Relaxed structures: GaP/AlP on AlAs0.4375P0.5625(001)

Each layer is strained to the substrate's lattice, and an alloy is one quasirandom cell.

A superlattice of the two layers (Al6Ga6P12), relaxed in r2SCAN:
24
Lattice="3.9259 0 0 0 3.9259 0 0 0 32.0984" pbc="T T T"
Ga 0 0 0.655
P 1.963 0 1.99
Ga 1.963 1.963 3.323
P 0 1.963 4.656
Ga 0 0 5.99
P 1.963 0 7.323
Ga 1.963 1.963 8.656
P 0 1.963 9.989
Ga 0 0 11.322
P 1.963 0 12.655
Ga 1.963 1.963 13.99
P 0 1.963 15.331
Al 0 0 16.665
P 1.963 0 18.004
Al 1.963 1.963 19.346
P 0 1.963 20.687
Al 0 0 22.029
P 1.963 0 23.371
Al 1.963 1.963 24.712
P 0 1.963 26.054
Al 0 0 27.396
P 1.963 0 28.738
Al 1.963 1.963 30.078
P 0 1.963 31.412
